Relaxed structures: P4mm BaTiO3(210) on P63mc BeO(10-10)

2 cells of BaTiO3(210) on 6 of BeO(10-10), with [001] along [1-210]; the film is strained by −0.1% and −1.8% in the plane and +0.7% along its normal. The learned potential PET-MAD placed the film on the substrate, for up to three pairs of terminations. DFT then relaxed up to 6 Å on each side of the interface, with the rest of the substrate held and the rest of the film rigid, and the same atoms of each slab alone.

The strained slab of P4mm BaTiO3(210) alone (22 Ba, 66 O and 22 Ti atoms), relaxed in r2SCAN+rVV10:
110
Lattice="8.0661 0 0 0 8.7324 0 0 0 33.6" pbc="T T F"
O 2.59 2.708 7.267
O 6.623 2.708 7.267
Ti 0.77 2.985 7.696
Ti 4.803 2.985 7.696
O 0.713 7.351 7.734
O 4.746 7.351 7.734
Ba 2.739 0.114 8.372
Ba 6.772 0.114 8.372
O 0.685 4.536 8.457
O 4.718 4.536 8.457
O 0.673 1.927 9.124
O 4.707 1.927 9.124
Ti 0.787 6.406 9.188
Ti 4.82 6.406 9.188
O 2.665 6.328 9.413
O 6.698 6.328 9.413
Ba 2.752 3.754 10.311
Ba 6.785 3.754 10.311
O 0.661 8.081 10.292
O 4.694 8.081 10.292
O 2.65 1.067 11.092
O 6.683 1.067 11.092
Ti 0.804 0.986 11.235
Ti 4.837 0.986 11.235
O 0.687 5.355 11.242
O 4.72 5.355 11.242
O 0.669 2.754 12.014
O 4.702 2.754 12.014
Ba 2.756 7.101 12.014
Ba 6.788 7.101 12.014
O 0.692 0.169 12.949
O 4.725 0.169 12.949
Ti 0.798 4.535 12.949
O 2.667 4.536 12.948
Ti 4.832 4.535 12.949
O 6.7 4.536 12.948
Ba 2.761 1.915 13.843
Ba 6.794 1.915 13.843
O 0.681 6.282 13.846
O 4.714 6.282 13.846
O 0.692 3.662 14.739
O 4.725 3.662 14.739
Ti 0.798 8.028 14.739
O 2.667 8.029 14.739
Ti 4.832 8.028 14.739
O 6.7 8.029 14.739
O 0.681 1.042 15.637
O 4.714 1.042 15.637
Ba 2.761 5.408 15.633
Ba 6.794 5.408 15.633
Ti 0.798 2.788 16.53
O 2.667 2.79 16.529
Ti 4.832 2.788 16.53
O 6.7 2.79 16.529
O 0.692 7.155 16.529
O 4.725 7.155 16.529
Ba 2.761 0.169 17.424
Ba 6.794 0.169 17.424
O 0.681 4.535 17.427
O 4.714 4.535 17.427
O 0.692 1.916 18.32
O 4.725 1.916 18.32
Ti 0.798 6.281 18.32
O 2.667 6.283 18.32
Ti 4.832 6.281 18.32
O 6.7 6.283 18.32
Ba 2.761 3.662 19.214
Ba 6.794 3.662 19.214
O 0.681 8.028 19.218
O 4.714 8.028 19.218
Ti 0.798 1.042 20.11
O 2.667 1.043 20.11
Ti 4.832 1.042 20.11
O 6.7 1.043 20.11
O 0.692 5.409 20.11
O 4.725 5.409 20.11
O 0.681 2.789 21.008
O 4.714 2.789 21.008
Ba 2.761 7.154 21.005
Ba 6.794 7.154 21.005
O 0.69 0.18 21.88
O 4.723 0.18 21.88
O 2.655 4.53 21.917
O 6.688 4.53 21.917
Ti 0.825 4.558 21.877
Ti 4.858 4.558 21.877
Ba 2.759 1.865 22.751
Ba 6.792 1.865 22.751
O 0.663 6.244 22.797
O 4.696 6.244 22.797
O 0.691 3.628 23.654
O 4.724 3.628 23.654
Ti 0.763 7.936 23.731
Ti 4.796 7.936 23.731
O 2.676 7.983 23.701
O 6.71 7.983 23.701
O 0.666 0.928 24.725
O 4.699 0.928 24.725
Ba 2.759 5.372 24.85
Ba 6.792 5.372 24.85
Ti 0.769 2.87 25.323
Ti 4.802 2.87 25.323
O 0.693 7.188 25.435
O 4.726 7.188 25.435
O 2.681 2.553 25.505
O 6.714 2.553 25.505
Ba 2.731 0.045 26.183
Ba 6.764 0.045 26.183
O 0.668 4.278 26.325
O 4.701 4.278 26.325

The interface (22 Ba, 84 Be, 150 O and 22 Ti atoms), relaxed in r2SCAN+rVV10:
278
Lattice="8.0661 0 0 0 8.7324 0 0 0 50.4" pbc="T T F"
O 2.688 2.743 7.327
O 5.376 2.743 7.327
O 8.065 2.743 7.327
O 2.688 7.109 7.327
O 5.376 7.109 7.327
O 8.065 7.109 7.327
Be 2.687 4.226 7.55
Be 5.376 4.226 7.55
Be 8.065 4.226 7.55
Be 2.687 8.592 7.55
Be 5.376 8.592 7.55
Be 8.065 8.592 7.55
O 1.342 0.538 8.027
O 4.031 0.538 8.027
O 6.72 0.538 8.027
Be 1.344 2.197 7.961
Be 4.032 2.197 7.961
Be 6.721 2.197 7.961
O 1.342 4.905 8.027
O 4.031 4.905 8.027
O 6.72 4.905 8.027
Be 1.344 6.563 7.961
Be 4.032 6.563 7.961
Be 6.721 6.563 7.961
O 1.343 2.722 9.62
O 4.032 2.722 9.62
O 6.721 2.722 9.62
O 1.343 7.088 9.62
O 4.032 7.088 9.62
O 6.721 7.088 9.62
Be 1.344 4.351 9.651
Be 4.033 4.351 9.651
Be 6.722 4.351 9.651
Be 1.344 8.717 9.651
Be 4.033 8.717 9.651
Be 6.722 8.717 9.651
O 0 0.537 10.378
O 2.689 0.537 10.378
O 5.377 0.537 10.378
Be 0 2.193 10.371
Be 2.688 2.193 10.371
Be 5.377 2.193 10.371
O 0 4.903 10.378
O 2.689 4.903 10.378
O 5.377 4.903 10.378
Be 0 6.559 10.371
Be 2.688 6.559 10.371
Be 5.377 6.559 10.371
Be 0 0 11.933
Be 2.689 0 11.933
Be 5.377 0 11.933
O 0 2.716 11.933
O 2.689 2.716 11.933
O 5.377 2.716 11.933
Be 0 4.366 11.933
Be 2.689 4.366 11.933
Be 5.377 4.366 11.933
O 0 7.082 11.933
O 2.689 7.082 11.933
O 5.377 7.082 11.933
O 1.344 0.533 12.709
O 4.033 0.533 12.709
O 6.722 0.533 12.709
Be 1.344 2.183 12.709
Be 4.033 2.183 12.709
Be 6.722 2.183 12.709
O 1.344 4.899 12.709
O 4.033 4.899 12.709
O 6.722 4.899 12.709
Be 1.344 6.549 12.709
Be 4.033 6.549 12.709
Be 6.722 6.549 12.709
Be 1.344 0 14.261
Be 4.033 0 14.261
Be 6.722 0 14.261
O 1.344 2.716 14.261
O 4.033 2.716 14.261
O 6.722 2.716 14.261
Be 1.344 4.366 14.261
Be 4.033 4.366 14.261
Be 6.722 4.366 14.261
O 1.344 7.082 14.261
O 4.033 7.082 14.261
O 6.722 7.082 14.261
O 0 0.533 15.037
O 2.689 0.533 15.037
O 5.377 0.533 15.037
Be 0 2.183 15.037
Be 2.689 2.183 15.037
Be 5.377 2.183 15.037
O 0 4.899 15.037
O 2.689 4.899 15.037
O 5.377 4.899 15.037
Be 0 6.549 15.037
Be 2.689 6.549 15.037
Be 5.377 6.549 15.037
Be 0 0 16.59
Be 2.689 0 16.59
Be 5.377 0 16.59
O 0 2.716 16.59
O 2.689 2.716 16.59
O 5.377 2.716 16.59
Be 0 4.366 16.59
Be 2.689 4.366 16.59
Be 5.377 4.366 16.59
O 0 7.082 16.59
O 2.689 7.082 16.59
O 5.377 7.082 16.59
O 1.344 0.533 17.366
O 4.033 0.533 17.366
O 6.722 0.533 17.366
Be 1.344 2.183 17.366
Be 4.033 2.183 17.366
Be 6.722 2.183 17.366
O 1.344 4.899 17.366
O 4.033 4.899 17.366
O 6.722 4.899 17.366
Be 1.344 6.549 17.366
Be 4.033 6.549 17.366
Be 6.722 6.549 17.366
O 1.345 2.723 18.91
O 4.037 2.722 18.915
O 6.718 2.723 18.914
Be 1.345 4.392 18.927
Be 4.039 4.394 18.928
Be 6.716 4.396 18.928
O 1.345 7.077 18.915
O 4.044 7.083 18.935
O 6.712 7.084 18.934
Be 1.344 8.722 18.933
Be 4.033 8.724 18.935
Be 6.722 8.724 18.935
Be 2.693 2.159 19.604
Be 5.377 2.156 19.621
Be 8.063 2.16 19.601
O 0.005 0.543 19.692
O 2.683 0.542 19.69
O 5.379 0.533 19.683
O 2.698 4.899 19.685
O 5.375 4.91 19.703
O 8.059 4.898 19.682
Be 2.706 6.553 19.689
Be 8.05 6.553 19.688
Be 5.378 6.562 19.777
O 0.012 2.704 21.241
O 2.676 2.707 21.247
O 0.017 7.065 21.241
O 2.673 7.065 21.244
O 5.378 2.72 21.258
Be 2.716 4.413 21.285
Be 8.041 4.408 21.282
Be 5.375 4.46 21.293
O 5.378 7.053 21.376
Be 2.702 8.679 21.389
Be 5.377 8.672 21.36
Be 8.055 8.677 21.397
Be 1.343 1.954 21.577
Be 4.024 2.011 21.648
Be 6.732 2.006 21.636
Be 1.344 6.429 21.788
O 1.347 0.538 22.046
O 4.047 0.566 21.974
O 6.707 0.565 21.988
O 1.343 4.907 21.953
O 6.729 4.864 22.043
O 4.026 4.866 22.06
Be 3.969 6.508 22.193
Be 6.787 6.496 22.185
O 7.2 7.027 23.638
O 3.582 7.066 23.645
Ba 1.44 3.401 24.172
Ba 5.468 3.449 24.175
O 3.43 1.703 24.96
O 7.488 1.701 24.961
O 1.374 5.955 24.961
Ba 5.494 8.646 25.003
O 5.402 5.84 25.138
Ti 3.533 6.024 25.134
Ti 7.549 6.029 25.119
Ba 1.48 8.669 25.333
O 3.366 4.23 25.701
O 7.473 4.243 25.695
O 3.398 7.031 26.632
O 7.455 7.048 26.61
Ti 3.533 2.414 26.667
Ti 7.549 2.409 26.667
O 1.374 2.507 26.707
O 5.415 2.531 26.688
O 3.394 0.809 27.616
O 7.441 0.814 27.625
Ba 1.465 5.132 27.653
Ba 5.504 5.14 27.678
O 3.435 3.467 28.514
O 7.465 3.471 28.517
O 1.35 7.799 28.464
Ti 3.579 7.835 28.508
O 5.389 7.795 28.488
Ti 7.6 7.836 28.508
Ba 1.47 1.704 29.367
Ba 5.503 1.703 29.364
O 3.415 6.073 29.354
O 7.456 6.075 29.352
O 1.375 4.31 30.273
Ti 3.54 4.312 30.273
O 5.408 4.31 30.273
Ti 7.573 4.312 30.273
O 3.434 8.677 30.273
O 7.467 8.677 30.273
O 3.423 2.565 31.171
O 7.456 2.565 31.171
Ba 1.47 6.931 31.167
Ba 5.503 6.931 31.167
O 1.375 0.817 32.063
Ti 3.54 0.819 32.063
O 5.408 0.817 32.063
Ti 7.573 0.819 32.063
O 3.434 5.184 32.063
O 7.467 5.184 32.063
Ba 1.47 3.438 32.958
Ba 5.503 3.438 32.958
O 3.423 7.804 32.961
O 7.456 7.804 32.961
O 3.434 1.692 33.854
O 7.467 1.692 33.854
O 1.375 6.057 33.854
Ti 3.54 6.058 33.854
O 5.408 6.057 33.854
Ti 7.573 6.058 33.854
Ba 1.47 8.678 34.748
Ba 5.503 8.678 34.748
O 3.423 4.311 34.752
O 7.456 4.311 34.752
O 1.375 2.564 35.644
Ti 3.54 2.565 35.644
O 5.408 2.564 35.644
Ti 7.573 2.565 35.644
O 3.434 6.931 35.644
O 7.467 6.931 35.644
O 3.423 0.818 36.542
O 7.456 0.818 36.542
Ba 1.47 5.185 36.539
Ba 5.503 5.185 36.539
O 3.434 3.438 37.435
O 7.467 3.438 37.435
O 1.375 7.803 37.434
Ti 3.54 7.805 37.435
O 5.408 7.803 37.434
Ti 7.573 7.805 37.435
Ba 1.468 1.638 38.371
Ba 5.501 1.638 38.371
O 3.41 6.022 38.368
O 7.443 6.022 38.368
O 3.427 8.627 39.142
O 7.46 8.627 39.142
Ti 3.549 4.248 39.151
Ti 7.582 4.248 39.151
O 1.356 4.334 39.291
O 5.389 4.334 39.291
O 3.401 2.618 40.089
O 7.434 2.618 40.089
Ba 1.463 7.021 40.068
Ba 5.496 7.021 40.068
O 1.372 0.864 40.97
O 5.405 0.864 40.97
Ti 3.535 0.939 41.193
Ti 7.568 0.939 41.193
O 3.416 5.193 41.259
O 7.449 5.193 41.259
O 3.428 7.809 41.923
O 7.461 7.809 41.923
Ba 1.45 3.378 42.023
Ba 5.484 3.378 42.023
O 3.454 1.884 42.651
O 7.487 1.884 42.651
Ti 3.51 6.259 42.68
Ti 7.543 6.259 42.68
O 1.311 5.994 43.11
O 5.344 5.994 43.11

The strained slab of P4mm BaTiO3(210) alone (22 Ba, 66 O and 22 Ti atoms), relaxed in r2SCAN+rVV10:
110
Lattice="8.0661 0 0 0 8.7324 0 0 0 33.6" pbc="T T F"
O 3.419 7.527 7.251
O 7.452 7.527 7.251
Ba 1.436 3.334 7.417
Ba 5.469 3.334 7.417
O 1.403 5.823 8.115
O 5.436 5.823 8.115
O 3.438 1.732 8.156
O 7.472 1.732 8.156
Ti 3.486 6.139 8.281
Ti 7.519 6.139 8.281
Ba 1.458 8.64 8.747
Ba 5.491 8.64 8.747
O 3.418 4.203 8.88
O 7.451 4.203 8.88
O 1.393 2.528 9.891
Ti 3.498 2.475 9.86
O 5.426 2.528 9.891
Ti 7.531 2.475 9.86
O 3.433 6.908 9.94
O 7.466 6.908 9.94
O 3.41 0.79 10.798
O 7.443 0.79 10.798
Ba 1.46 5.142 10.842
Ba 5.493 5.142 10.842
O 3.435 3.462 11.715
O 7.468 3.462 11.715
O 1.364 7.806 11.681
Ti 3.565 7.832 11.736
O 5.397 7.806 11.681
Ti 7.598 7.832 11.736
Ba 1.469 1.711 12.575
Ba 5.502 1.711 12.575
O 3.42 6.074 12.601
O 7.453 6.074 12.601
O 1.376 4.316 13.488
Ti 3.541 4.317 13.488
O 5.409 4.316 13.488
Ti 7.574 4.317 13.488
O 3.434 8.683 13.488
O 7.467 8.683 13.488
O 3.424 2.571 14.386
O 7.457 2.571 14.386
Ba 1.47 6.937 14.383
Ba 5.503 6.937 14.383
O 1.376 0.823 15.278
Ti 3.541 0.824 15.279
O 5.409 0.823 15.278
Ti 7.574 0.824 15.279
O 3.434 5.19 15.278
O 7.467 5.19 15.278
Ba 1.47 3.444 16.173
Ba 5.503 3.444 16.173
O 3.424 7.81 16.176
O 7.457 7.81 16.176
O 3.434 1.697 17.069
O 7.467 1.697 17.069
O 1.376 6.062 17.069
Ti 3.541 6.064 17.069
O 5.409 6.062 17.069
Ti 7.574 6.064 17.069
O 3.424 4.317 17.967
O 7.457 4.317 17.967
Ba 1.47 8.684 17.963
Ba 5.503 8.684 17.963
O 1.376 2.569 18.859
Ti 3.541 2.571 18.859
O 5.409 2.569 18.859
Ti 7.574 2.571 18.859
O 3.434 6.936 18.859
O 7.467 6.936 18.859
O 3.424 0.824 19.757
O 7.457 0.824 19.757
Ba 1.47 5.191 19.754
Ba 5.503 5.191 19.754
O 3.434 3.444 20.65
O 7.467 3.444 20.65
O 1.376 7.809 20.65
Ti 3.541 7.81 20.65
O 5.409 7.809 20.65
Ti 7.574 7.81 20.65
Ba 1.469 1.644 21.586
Ba 5.502 1.644 21.586
O 3.41 6.028 21.583
O 7.443 6.028 21.583
Ti 3.549 4.254 22.367
Ti 7.582 4.254 22.367
O 3.428 8.633 22.358
O 7.461 8.633 22.358
O 1.356 4.34 22.507
O 5.389 4.34 22.507
O 3.401 2.623 23.304
O 7.434 2.623 23.304
Ba 1.463 7.026 23.283
Ba 5.496 7.026 23.283
O 1.372 0.87 24.185
O 5.405 0.87 24.185
Ti 3.535 0.945 24.408
Ti 7.568 0.945 24.408
O 3.416 5.199 24.474
O 7.449 5.199 24.474
O 3.429 7.815 25.138
O 7.462 7.815 25.138
Ba 1.451 3.383 25.238
Ba 5.484 3.383 25.238
O 3.454 1.889 25.866
O 7.487 1.889 25.866
Ti 3.51 6.265 25.895
Ti 7.543 6.265 25.895
O 1.311 5.999 26.325
O 5.344 5.999 26.325
